Relaxed structures from a DFT study of a free-standing (111) film of 2 cation layers cut from polar orthorhombic (Pca21) HfO2; polar axis c, with 1 × (F⁻ added on the positive face and O replaced by F on the negative face) per 45 Å² cell

They can include metastable forms, forms that only their symmetry keeps from distorting, and reference structures, such as a clean host or a free molecule. Many lattices were held, and may come from another functional. Learned potentials proposed many of the starting structures, and made any amorphous part.

A film (2 F, 8 Hf and 15 O atoms), relaxed in r2SCAN+rVV10:
25
Lattice="7.1084 0 0 3.5377 6.319 0 0 0 19.9" pbc="T T F"
F 6.379 4.488 7.018
O 0.96 0.058 7.828
O 8.744 5.778 7.906
O 3.575 2.516 8.039
Hf 3.43 4.904 8.584
Hf 1.792 1.605 8.736
O 6.881 2.43 8.676
Hf 5.119 1.356 8.84
Hf 7.135 4.587 8.78
O 3.321 0.236 9.443
O 8.943 3.696 9.512
O 5.123 4.372 9.646
O 9.969 6.308 10.036
O 1.571 1.433 10.746
O 4.565 1.984 10.751
O 7.192 4.624 11.098
Hf 3.423 0.374 11.622
Hf 8.681 3.285 11.576
Hf 5.289 3.757 11.567
Hf 6.951 0.274 11.912
O 3.287 4.308 11.917
O 6.845 2.407 12.312
O 5.258 5.74 12.398
O 5.104 0.051 12.626
F 2.703 1.945 12.882
